Relaxed surfaces of BeNaP (P4/nmm)

Miller indices refer to the conventional cell with roughly a = 3.8 Å, c = 6.7 Å. A slab's termination, or an adsorbate's site, needn't be the most stable one. Unless it was free, the lattice is the bulk crystal's, which may come from another functional.

A (001) slab (4 Be, 4 Na and 4 P atoms), relaxed in r2SCAN:
12
Lattice="3.7604 0 0 0 3.7604 0 0 0 26.1706" pbc="T T F"
Na 2.82 2.82 7.433
P 0.94 0.94 8.496
Be 2.82 0.94 9.755
Be 0.94 2.82 9.755
P 2.82 2.82 11.007
Na 0.94 0.94 12.096
Na 2.82 2.82 14.074
P 0.94 0.94 15.163
Be 2.82 0.94 16.416
Be 0.94 2.82 16.416
P 2.82 2.82 17.674
Na 0.94 0.94 18.737
